Relaxed surfaces of Si3N4 (P2/m)

Miller indices refer to the conventional cell with roughly a = 7.4 Å, b = 2.9 Å, c = 7.3 Å, beta = 100.5°. A slab's termination, or an adsorbate's site, needn't be the most stable one. Unless it was free, the lattice is the bulk crystal's, which may come from another functional.

A (100) slab (16 N and 12 Si atoms), relaxed in r2SCAN:
28
Lattice="2.9009 0 0 0 7.3997 0 0 0 26.6221" pbc="T T F"
N 0 3.854 6.813
Si 0 2.401 7.446
N 1.45 1.513 7.744
Si 0 5.045 7.946
N 1.45 6.026 7.973
Si 1.45 0.117 8.822
N 0 4.239 9.597
N 0 0.236 9.746
Si 1.45 4.317 10.532
Si 0 6.825 11.312
N 1.45 5.87 11.357
N 1.45 3.023 11.688
Si 0 2.365 12.389
N 0 0.634 12.495
N 0 2.417 14.127
Si 0 0.686 14.233
N 1.45 0.028 14.934
Si 0 3.626 15.31
N 1.45 4.581 15.265
Si 1.45 6.134 16.09
N 0 2.816 16.876
N 0 6.212 17.026
Si 1.45 2.935 17.801
N 1.45 4.425 18.649
Si 0 5.406 18.676
N 1.45 1.538 18.878
Si 0 0.651 19.176
N 0 6.597 19.809

A (001) slab (16 N and 12 Si atoms), relaxed in r2SCAN:
28
Lattice="2.9009 0 0 0 7.4347 0 0 0 26.8948" pbc="T T F"
N 0 3.837 7.224
Si 0 5.407 7.348
N 1.45 6.331 7.435
N 0 1.186 8.126
Si 1.45 0.355 8.433
Si 0 2.9 8.58
N 1.45 3.071 9.549
N 1.45 7.247 10.098
Si 0 0.057 11.038
Si 1.45 2.635 11.232
N 0 1.739 11.524
N 1.45 4.035 12.25
N 0 6.534 12.43
Si 0 4.832 12.778
Si 0 6.931 14.117
N 0 5.228 14.465
N 1.45 0.293 14.645
N 0 2.589 15.371
Si 1.45 1.693 15.663
Si 0 4.271 15.857
N 1.45 4.516 16.797
N 1.45 1.257 17.346
Si 0 1.428 18.315
Si 1.45 3.973 18.462
N 0 3.142 18.769
N 1.45 5.432 19.459
Si 0 6.356 19.547
N 0 0.491 19.671

A (11-2) slab (40 N and 30 Si atoms), relaxed in r2SCAN:
70
Lattice="7.9806 0 0 3.4529 8.7461 0 0 0 24.8797" pbc="T T F"
N 2.18 0.033 7.644
N 6.019 5.785 7.557
Si 5.17 7.231 7.611
Si 7.7 4.733 8.013
N 3.522 4.247 8.053
N 8.857 3.333 8.185
N 8.873 6.042 8.175
N 3.543 7.006 8.227
N 6.97 0.967 8.481
N 6.463 3.65 8.531
Si 2.562 5.645 8.472
Si 5.142 4.664 8.581
Si 7.525 2.406 8.964
Si 2.433 3.207 8.955
Si 11.007 8.395 9.222
Si 2.438 0.224 9.28
Si 8.364 6.881 9.639
N 3.047 1.805 9.776
N 6.83 7.617 9.83
N 0.957 0.019 10.241
N 2.287 4.516 10.235
N 4.966 5.33 10.247
N 9.734 7.703 10.258
N 7.77 5.52 10.595
N 8.07 2.675 10.664
Si 6.248 6.326 10.853
Si 8.692 4.205 11.136
Si 3.698 4.778 11.269
Si 0.567 1.186 11.425
Si 3.457 1.767 11.51
Si 9.413 8.382 11.82
N 4.397 0.418 11.975
N 4.131 3.274 12.053
N 7.247 0.626 12.42
N 1.937 1.617 12.384
N 3.335 5.923 12.495
N 6.006 6.915 12.46
N 9.122 4.266 12.827
N 8.856 7.123 12.905
Si 7.293 7.904 13.059
Si 9.795 5.773 13.369
Si 4.705 6.354 13.455
Si 1.575 2.762 13.61
Si 4.561 3.335 13.744
Si 7.005 1.214 14.027
N 5.183 4.866 14.216
N 5.482 2.021 14.285
N 8.287 2.211 14.632
N 2.985 3.024 14.645
N 4.316 7.521 14.639
N 6.972 8.583 14.622
N 9.875 8.669 15.05
N 10.206 5.735 15.103
Si 4.889 0.659 15.241
Si 10.815 7.316 15.6
Si 5.699 7.892 15.658
Si 2.84 4.334 15.924
Si 5.728 5.134 15.916
Si 8.111 2.876 16.298
N 6.79 3.89 16.349
Si 2.71 1.895 16.408
N 6.283 6.573 16.398
N 1.73 0.535 16.653
N 4.38 1.498 16.705
N 4.396 4.207 16.695
N 1.75 3.293 16.827
Si 5.553 2.807 16.867
N 3.092 7.507 17.235
Si 8.083 0.309 17.268
N 7.234 1.755 17.322

A (31-1) slab (48 N and 36 Si atoms), relaxed in r2SCAN:
84
Lattice="7.948 0 0 3.4222 10.5133 0 0 0 25.1052" pbc="T T F"
N 6.795 2.492 7.204
N 9.55 10.13 7.39
N 3.62 5.796 7.636
N 6.184 7.649 7.558
Si 4.555 7.095 7.707
Si 6.077 1.164 7.838
N 9.023 3.977 8.147
N 3.934 8.635 8.103
Si 7.352 3.623 8.23
Si 5.466 9.419 8.2
N 1.67 0.673 8.456
Si 2.645 4.828 8.573
Si 10.279 9.203 8.553
N 3.331 3.229 8.745
Si 1.801 2.449 8.773
Si 7.464 7.696 8.842
N 9.238 7.9 9.045
N 5.325 1.464 9.38
N 6.168 4.165 9.358
N 6.643 9.133 9.368
Si 4.783 3.054 9.632
Si 0.85 0.568 10.017
N 7.658 6.366 9.973
N 10.771 10.201 10.005
N 8.622 2.284 10.196
N 2.519 5.485 10.253
Si 9.315 6.761 10.402
Si 6.024 0.564 10.686
Si 6.585 5.245 10.665
Si 6.706 9.629 10.95
N 2.038 0.251 11.203
N 4.313 3.457 11.25
N 5.176 6.055 11.291
N 8.347 9.954 11.272
Si 3.721 5.07 11.466
Si 7.933 2.739 11.744
N 6.467 1.765 11.881
N 7.41 4.38 11.982
N 9.497 7.397 12.061
N 6.734 8.299 12.056
Si 8.392 8.667 12.403
Si 5.044 2.547 12.547
Si 5.558 7.18 12.558
Si 2.21 1.061 12.702
N 3.868 1.428 13.049
N 1.105 2.331 13.045
N 3.192 5.347 13.123
N 4.135 7.963 13.224
Si 2.669 6.988 13.361
Si 6.881 4.658 13.639
N 5.427 3.672 13.814
N 5.677 10.287 13.833
N 6.289 6.27 13.855
N 8.564 9.476 13.902
Si 3.896 0.098 14.156
Si 4.017 4.482 14.441
Si 4.578 9.164 14.419
Si 1.287 2.967 14.703
N 8.083 4.242 14.853
N 9.928 7.444 14.91
N 2.944 3.361 15.133
Si 9.752 9.159 15.088
N 11.201 10.04 15.1
Si 5.819 6.674 15.473
N 3.959 0.595 15.737
N 4.434 5.562 15.747
N 5.278 8.264 15.725
N 1.364 1.828 16.06
Si 3.138 2.031 16.263
Si 8.801 7.278 16.332
N 7.271 6.498 16.361
Si 7.957 4.899 16.533
Si 0.324 0.524 16.552
N 8.932 9.055 16.65
Si 5.136 0.308 16.905
Si 3.251 6.104 16.875
N 6.669 1.092 17.003
N 9.527 5.751 16.959
Si 4.525 8.563 17.267
Si 6.047 2.633 17.398
N 4.419 2.079 17.547
N 6.982 3.932 17.47
N 4.474 10.111 17.715
N 3.807 7.235 17.901

A (011) slab (32 N and 24 Si atoms), relaxed in r2SCAN:
56
Lattice="7.4347 0 0 1.4426 7.816 0 0 0 23.605" pbc="T T F"
N 2.613 3.664 6.796
N 3.814 6.352 7.161
N 8.499 7.106 7.175
Si 2.612 7.515 7.221
Si 1.418 2.844 7.482
N 5.784 1.839 7.637
Si 3.398 4.685 7.805
Si 5.354 6.149 7.833
N 1.61 1.21 7.893
N 5.161 4.519 8.023
Si 6.201 0.351 8.201
N 7.771 3.642 8.508
Si 6.067 3.141 8.576
N 6.237 7.224 8.726
N 2.687 4.857 9.466
Si 1.299 0.979 9.651
N 7.075 0.551 9.786
Si 1.249 3.982 9.932
N 3.745 7.487 10.048
N 5.794 2.986 10.325
Si 5.461 7.289 10.283
N 1.643 2.392 10.592
Si 3.43 5.884 10.642
N 5.146 5.677 10.811
Si 6.197 1.419 10.972
N 7.79 4.787 11.162
Si 6.088 4.356 11.313
N 4.77 0.535 11.401
N 2.665 5.925 12.203
Si 1.347 2.104 12.292
N 7.08 1.673 12.443
Si 1.237 5.041 12.633
N 2.288 0.783 12.794
Si 4.005 0.576 12.963
N 5.792 4.068 13.013
N 1.641 3.474 13.28
Si 3.417 6.987 13.322
N 5.133 6.788 13.557
Si 6.186 2.478 13.673
N 7.795 5.909 13.819
Si 6.136 5.481 13.954
N 4.748 1.603 14.138
N 2.641 7.051 14.879
Si 1.368 3.319 15.029
N 7.098 2.818 15.097
Si 1.233 6.109 15.404
N 2.274 1.941 15.582
N 5.825 5.25 15.712
Si 2.08 0.311 15.772
Si 4.037 1.775 15.8
N 1.651 4.621 15.968
Si 6.016 3.616 16.123
N 3.62 0.107 16.444
Si 6.265 6.761 16.384
N 7.813 7.17 16.43
N 4.822 2.796 16.809

A (101) slab (48 N and 36 Si atoms), relaxed in r2SCAN:
84
Lattice="5.8018 0 0 0 11.4666 0 0 0 26.7713" pbc="T T F"
Si 3.029 0.248 6.803
Si 5.677 0.248 6.803
N 1.452 0.985 7.229
N 4.353 1.123 7.524
N 3.548 5.537 7.503
N 5.157 5.537 7.503
N 2.909 10.11 7.544
N 5.796 10.11 7.544
N 1.452 7.769 8.284
Si 1.452 9.539 8.276
Si 4.353 9.623 8.35
Si 2.98 6.904 8.513
Si 5.726 6.904 8.513
N 4.353 7.937 8.559
N 1.452 3.549 8.724
Si 2.98 4.446 8.808
Si 5.726 4.446 8.808
Si 1.452 1.781 8.861
Si 4.353 1.764 9.119
N 4.353 3.461 9.122
N 0.065 1.238 9.756
N 2.839 1.238 9.756
N 0.066 5.816 9.863
N 2.838 5.816 9.863
N 1.452 10.248 9.902
N 4.353 10.374 9.92
Si 0.03 11.09 10.468
Si 2.874 11.09 10.468
Si 0.019 5.981 11.549
Si 2.885 5.981 11.549
N 1.452 6.773 12.121
N 4.353 6.751 12.084
N 0.008 4.365 12.247
N 2.895 4.365 12.247
N 0.015 11.256 12.156
N 2.889 11.256 12.156
Si 1.452 3.841 13.034
Si 4.353 3.836 13.004
N 1.452 2.116 13.133
N 4.353 2.11 13.096
Si 0.003 1.159 13.216
Si 2.901 1.159 13.216
Si 0 10.158 13.504
Si 2.904 10.158 13.504
N 1.452 9.207 13.624
N 4.353 9.2 13.587
Si 1.452 7.481 13.716
Si 4.353 7.476 13.686
N 2.909 6.952 14.474
N 5.796 6.952 14.474
N 2.916 0.061 14.565
N 5.79 0.061 14.565
N 4.353 4.543 14.599
N 1.452 4.565 14.636
Si 2.92 5.335 15.172
Si 5.786 5.335 15.172
Si 2.931 0.226 16.252
Si 5.775 0.226 16.252
N 1.452 0.943 16.801
N 4.353 1.069 16.818
N 2.966 5.501 16.857
N 5.739 5.501 16.857
N 2.966 10.079 16.964
N 5.74 10.079 16.964
N 1.452 7.856 17.598
Si 1.452 9.552 17.602
Si 0.079 6.87 17.912
Si 2.825 6.87 17.912
Si 4.353 9.535 17.859
N 4.353 7.768 17.996
N 1.452 3.379 18.161
Si 0.079 4.412 18.207
Si 2.825 4.412 18.207
Si 1.452 1.694 18.37
Si 4.353 1.778 18.444
N 4.353 3.548 18.437
N 0.009 1.206 19.176
N 2.895 1.206 19.176
N 0.647 5.779 19.218
N 2.256 5.779 19.218
N 1.452 10.193 19.197
N 4.353 10.332 19.491
Si 0.128 11.068 19.917
Si 2.776 11.068 19.917

A (112) slab (40 N and 30 Si atoms), relaxed in r2SCAN:
70
Lattice="7.9806 0 0 -0.7649 9.3718 0 0 0 23.7458" pbc="T T F"
N 1.335 7.898 6.709
N 0.878 4.938 6.848
N 4.788 2.389 6.935
Si -0.294 4.028 7.411
Si 1.086 6.426 7.555
Si 2.657 8.113 7.641
N 6.552 0.204 7.663
N 6.17 4.738 7.826
Si 4.818 3.694 7.871
Si 5.229 1.18 8.019
Si -0.052 0.923 8.062
N -0.06 2.631 8.341
N 2.739 6.58 8.372
N 3.912 0.135 8.478
N -0.137 6.705 8.93
N 1.124 0.186 8.951
N 3.785 4.141 9.15
Si 6.515 5.679 9.257
N 5.521 2.124 9.615
Si 3.547 5.786 9.615
Si 2.692 0.398 9.663
Si 7.098 2.787 9.927
N 5.137 6.501 9.867
Si 0.053 8.112 9.884
Si 4.183 2.919 10.348
N 6.889 4.429 10.455
N 2.874 1.838 10.595
N 1.626 8.338 10.584
N 0.03 1.899 11.041
N 6.781 8.393 11.089
N 2.771 5.848 11.185
Si 5.435 7.328 11.343
Si 1.609 2.115 11.748
Si 2.491 7.461 11.742
N 4.508 3.751 11.817
N 4.072 8.218 11.928
Si 7.736 0.481 11.998
Si 6.089 4.508 12.004
Si 3.145 4.64 12.403
N 5.809 6.121 12.56
N 1.334 0.698 12.705
N 1.8 3.575 12.657
N 6.471 0.758 13.151
N 6.954 3.63 13.162
N 1.691 7.539 13.291
Si 4.397 9.049 13.398
Si 1.483 9.181 13.819
Si 0.547 3.856 13.862
N 3.444 5.468 13.878
N 3.824 0.472 14.131
Si 6.653 2.199 14.083
Si 5.034 6.183 14.131
Si 2.065 6.289 14.488
N 4.795 7.827 14.596
N 0.241 2.411 14.795
N 0.736 5.263 14.816
N 5.433 2.462 15.267
N 5.841 5.388 15.374
N 0.659 9.338 15.405
Si 4.116 1.417 15.727
Si 1.416 1.673 15.684
N 2.41 7.231 15.919
Si 3.762 8.274 15.875
N 2.793 2.393 16.083
Si 5.923 3.855 16.105
Si 7.494 5.542 16.191
Si 0.893 7.94 16.335
N 4.557 0.208 16.811
N -0.279 7.03 16.898
N 7.245 4.07 17.036

A (111) slab (40 N and 30 Si atoms), relaxed in r2SCAN with the first 26 atoms held:
70
Lattice="7.948 0 0 -0.2907 7.9753 0 0 0 25.9159" pbc="T T F"
Si 6.516 4.184 10.666
Si 3.635 3.357 10.768
N 7.792 0.066 11.093
N 2.893 4.911 11.139
N 4.966 6.781 11.151
Si 1.164 7.735 11.648
Si 7.798 1.653 11.799
N 3.996 2.607 12.295
N 6.068 4.477 12.308
N 1.461 1.347 12.354
Si 5.327 6.031 12.678
Si 2.446 5.205 12.781
N 1.262 6.463 12.831
N 6.641 1.831 13.085
Si 5.458 3.09 13.135
Si 2.576 2.263 13.238
N 1.835 3.817 13.608
N 3.907 5.687 13.621
N 6.442 6.947 13.562
Si 0.105 6.641 14.117
Si 6.739 0.56 14.268
N 0.402 0.253 14.823
N 2.937 1.514 14.764
N 5.01 3.384 14.777
Si 4.268 4.938 15.148
Si 1.387 4.111 15.25
N 3.216 4.168 7.305
N 5.983 4.871 7.283
Si 1.812 4.871 7.586
N 0.655 6.257 7.552
Si 0.014 7.731 8.025
N 4.039 0.89 8.107
N 0.593 3.871 8.18
Si 4.618 4.57 8.165
Si 7.324 5.089 8.157
Si 4.7 7.585 8.188
N 1.129 1.093 8.443
N 6.353 7.717 8.563
N 4.044 6.163 8.763
Si 2.757 0.937 9.15
Si 0.889 2.641 9.297
N 5.005 3.762 9.789
N 2.486 2.465 9.899
N 7.168 5.532 9.877
Si 6.44 7.034 10.259
Si 3.492 6.333 10.359
N 2.331 7.604 10.383
N 7.656 2.846 10.574
N 0.248 5.448 15.342
N 5.572 0.691 15.533
Si 4.411 1.962 15.557
Si 1.463 1.261 15.657
N 0.735 2.762 16.039
N 5.417 5.83 16.016
N 2.898 4.533 16.127
Si 7.014 5.653 16.619
Si 5.146 7.357 16.766
N 3.859 2.131 17.153
N 1.55 0.578 17.353
N 6.774 7.202 17.472
Si 3.203 0.709 17.728
N 7.31 4.424 17.736
Si 0.579 3.205 17.759
Si 3.285 3.725 17.751
N 3.864 7.404 17.809
Si 7.889 0.563 17.891
Si 6.091 3.424 18.33
N 7.248 2.037 18.364
N 1.92 3.424 18.633
N 4.687 4.126 18.611

A (30-2) slab (40 N and 30 Si atoms), relaxed in r2SCAN:
70
Lattice="2.9009 0 0 0 24.1908 0 0 0 24.6342" pbc="T T F"
Si 0 20.311 7.472
N 1.45 8.057 7.551
N 0 5.583 7.739
N 1.45 0.282 7.843
N 0 22.035 7.838
Si 0 1.244 7.902
Si 1.45 9.696 7.9
N 0 10.558 7.855
N 0 2.801 7.978
Si 0 7.179 8.09
N 1.45 14.046 8.078
N 1.45 19.604 8.126
Si 1.45 22.795 8.38
Si 0 4.276 8.808
Si 0 13.973 8.886
Si 0 10.931 9.63
N 1.45 4.332 9.812
Si 1.45 19.025 9.803
N 0 7.621 9.85
N 1.45 9.955 9.919
N 1.45 17.322 10.032
N 0 12.494 10.068
N 1.45 22.813 10.108
N 0 14.918 10.431
Si 1.45 8.212 10.532
N 0 19.661 10.484
Si 0 16.577 10.677
Si 0 22.825 11.083
Si 0 13.545 11.423
Si 1.45 4.022 11.474
N 1.45 2.26 11.78
N 0 4.599 12.232
N 1.45 8.176 12.233
Si 0 19.957 12.225
N 0 24.065 12.282
Si 0 1.57 12.409
N 1.45 13.351 12.401
N 0 16.928 12.402
N 0 21.653 12.352
N 1.45 19.266 12.854
Si 0 7.982 13.211
Si 1.45 17.505 13.16
Si 0 22.893 13.552
Si 0 4.95 13.957
Si 1.45 13.315 14.102
N 0 1.865 14.151
N 0 6.609 14.204
N 1.45 22.905 14.526
N 1.45 4.205 14.602
N 0 9.033 14.566
N 1.45 11.572 14.716
Si 1.45 2.502 14.832
N 0 13.906 14.784
N 1.45 17.195 14.822
Si 0 10.596 15.005
Si 0 7.553 15.749
Si 0 17.251 15.826
Si 1.45 22.923 16.254
N 1.45 1.923 16.508
Si 0 14.348 16.544
N 1.45 7.481 16.557
Si 1.45 11.831 16.735
N 0 18.726 16.656
Si 0 20.283 16.732
N 0 10.969 16.78
N 1.45 21.245 16.791
N 0 23.682 16.796
N 0 15.944 16.895
N 1.45 13.47 17.083
Si 0 1.216 17.162

A (110) slab (32 N and 24 Si atoms), relaxed in r2SCAN:
56
Lattice="7.3997 0 0 -1.4495 7.8479 0 0 0 24.4733" pbc="T T F"
N 0.253 6.79 6.791
N 0.651 4.005 7.452
Si 1.167 0.188 7.63
N 2.098 1.563 7.704
Si -0.163 5.43 7.704
N 5.414 5.448 7.764
Si 3.708 1.571 8.212
Si 1.778 3.21 8.306
N 3.669 3.238 8.375
Si 4.587 6.846 8.609
N 7.383 0.062 8.899
N 4.611 0.284 8.876
Si 4.803 4.377 8.972
N 0.161 5.746 9.501
N 4.009 5.719 9.765
N 1.358 3.17 10.039
N 5.869 3.66 10.172
Si -0.506 7.155 10.197
Si 0.097 4.315 10.41
N 2.185 0.419 10.504
Si 3.912 0.379 10.584
N 3.84 2.047 11.116
Si 2.101 2.054 11.105
Si 4.326 6.049 11.389
Si 5.012 3.19 11.613
N 5.919 6.766 11.591
N 3.101 7.183 11.791
N 0.217 4.638 12.132
N 4.283 4.624 12.341
N 1.399 2.079 12.683
N 5.982 2.496 12.882
Si -0.511 6.072 12.861
Si 0.175 3.213 13.084
N 0.661 7.215 13.357
Si 2.4 7.209 13.368
Si 2.038 1.035 13.889
N 3.765 0.996 13.97
Si 4.403 4.948 14.063
Si 5.007 2.107 14.277
N 6.032 5.602 14.301
N 3.142 6.092 14.434
N 0.492 3.543 14.708
N 4.34 3.516 14.972
Si -0.303 4.885 15.501
N 1.34 1.13 15.597
N 5.967 1.352 15.575
Si -0.086 2.416 15.864
N 0.832 6.024 16.098
Si 2.723 6.052 16.167
Si 0.793 7.691 16.262
N 6.486 3.814 16.71
Si 4.783 1.226 16.843
Si 4.664 3.832 16.769
N 2.403 7.699 16.769
N 3.85 5.257 17.022
N 4.248 2.473 17.682

A (21-2) slab (48 N and 36 Si atoms), relaxed in r2SCAN:
84
Lattice="9.403 0 0 4.6825 8.1642 0 0 0 25.7599" pbc="T T F"
N 4.569 1.638 6.689
Si 7.366 6.826 7.206
N 5.995 7.674 7.252
N 6.854 0.024 7.516
N 7.59 5.134 7.478
Si 5.223 0.403 7.614
N 8.944 7.138 7.684
Si 4.084 2.576 7.927
Si 6.589 3.909 7.905
N 4.934 4.082 8.125
Si 7.824 1.026 8.284
N 10.373 4.66 8.282
Si 9.082 5.574 8.514
N 7.24 2.605 8.75
N 2.705 2.592 8.924
Si 5.707 7.755 8.898
N 9.041 0.558 9.337
N 4.906 1.304 9.359
Si 11.26 3.994 9.47
Si 4.725 4.838 9.702
N 5.719 6.188 9.713
N 7.082 8.159 9.912
Si 3.285 1.41 10.057
Si 6.161 2.242 10.133
N 3.109 5.094 10.122
N 8.51 5.689 10.242
Si 7.104 6.607 10.659
N 5.392 3.626 10.807
N 10.345 3.598 10.932
Si 8.638 0.6 11.034
N 7.151 1.488 11.318
Si 9.491 4.978 11.5
N 3.2 2.096 11.646
Si 12.349 5.798 11.683
N 13.318 7.202 11.789
N 0.606 1.03 11.974
Si 1.548 2.445 12.083
N 10.699 6.125 12.083
Si 4.394 3.259 12.182
N 6.716 6.692 12.361
Si 5.308 7.632 12.723
N 3.573 4.619 12.849
N 8.527 4.621 12.911
Si 6.792 1.607 13.037
N 5.384 2.547 13.399
Si 7.706 5.98 13.578
N 10.804 3.114 13.677
Si 10.552 6.795 13.677
N 6.812 0.045 13.786
N 8.185 2.038 13.971
Si 9.154 3.441 14.077
N 8.9 7.143 14.113
Si 2.609 4.261 14.26
N 4.949 7.752 14.441
Si 8.183 0.475 14.726
N 11.158 5.641 14.828
N 6.708 5.613 14.953
Si 4.996 2.633 15.101
N 3.59 3.55 15.518
N 8.991 4.146 15.638
Si 5.939 6.997 15.627
Si 8.815 7.83 15.702
N 5.018 1.08 15.848
N 6.381 3.052 16.047
Si 7.375 4.402 16.058
Si 10.243 5.245 16.29
N 7.779 0.517 16.423
N 7.194 7.935 16.401
N 9.395 6.647 16.836
Si 6.393 1.484 16.862
N 4.86 6.634 17.009
Si 3.018 3.665 17.246
Si 8.996 0.049 17.476
N 11.13 4.579 17.478
N 7.166 5.157 17.635
Si 8.016 6.663 17.833
Si 5.51 5.33 17.855
Si 2.195 0.672 18.146
N 3.156 2.101 18.076
N 9.967 1.051 18.244
N 4.51 4.106 18.282
N 6.105 1.565 18.508
Si 4.734 2.413 18.554
N 7.531 7.601 19.071

A (10-2) slab (24 N and 18 Si atoms), relaxed in r2SCAN:
42
Lattice="2.9009 0 0 0 15.2628 0 0 0 24.4098" pbc="T T F"
N 0 13.654 6.911
Si 1.45 12.991 7.474
N 0 1.255 7.626
N 1.45 11.457 8.149
Si 0 14.992 8.14
Si 0 2.665 8.349
N 1.45 7.485 8.694
N 1.45 3.435 8.806
N 1.45 14.357 8.943
Si 0 11.116 9.113
Si 0 7.9 9.342
N 0 9.706 9.916
N 0 12.462 10.274
Si 1.45 4.183 10.434
Si 1.45 13.334 10.514
N 0 5.014 10.666
N 0 7.662 11.208
N 1.45 2.822 11.514
Si 0 9.287 11.561
Si 0 6.22 11.966
N 1.45 14.189 11.959
Si 0 2.497 12.444
N 1.45 9.791 12.451
Si 0 14.693 12.849
N 1.45 5.894 12.895
N 0 1.055 13.202
N 0 3.703 13.744
Si 1.45 10.645 13.896
Si 1.45 4.534 13.975
N 0 11.517 14.136
N 0 14.274 14.493
Si 0 0.816 15.068
Si 0 12.863 15.296
N 1.45 9.623 15.466
N 1.45 5.282 15.604
N 1.45 1.232 15.716
Si 0 6.052 16.061
Si 0 8.987 16.27
N 1.45 12.522 16.261
N 0 7.461 16.784
Si 1.45 10.989 16.936
N 0 10.325 17.499
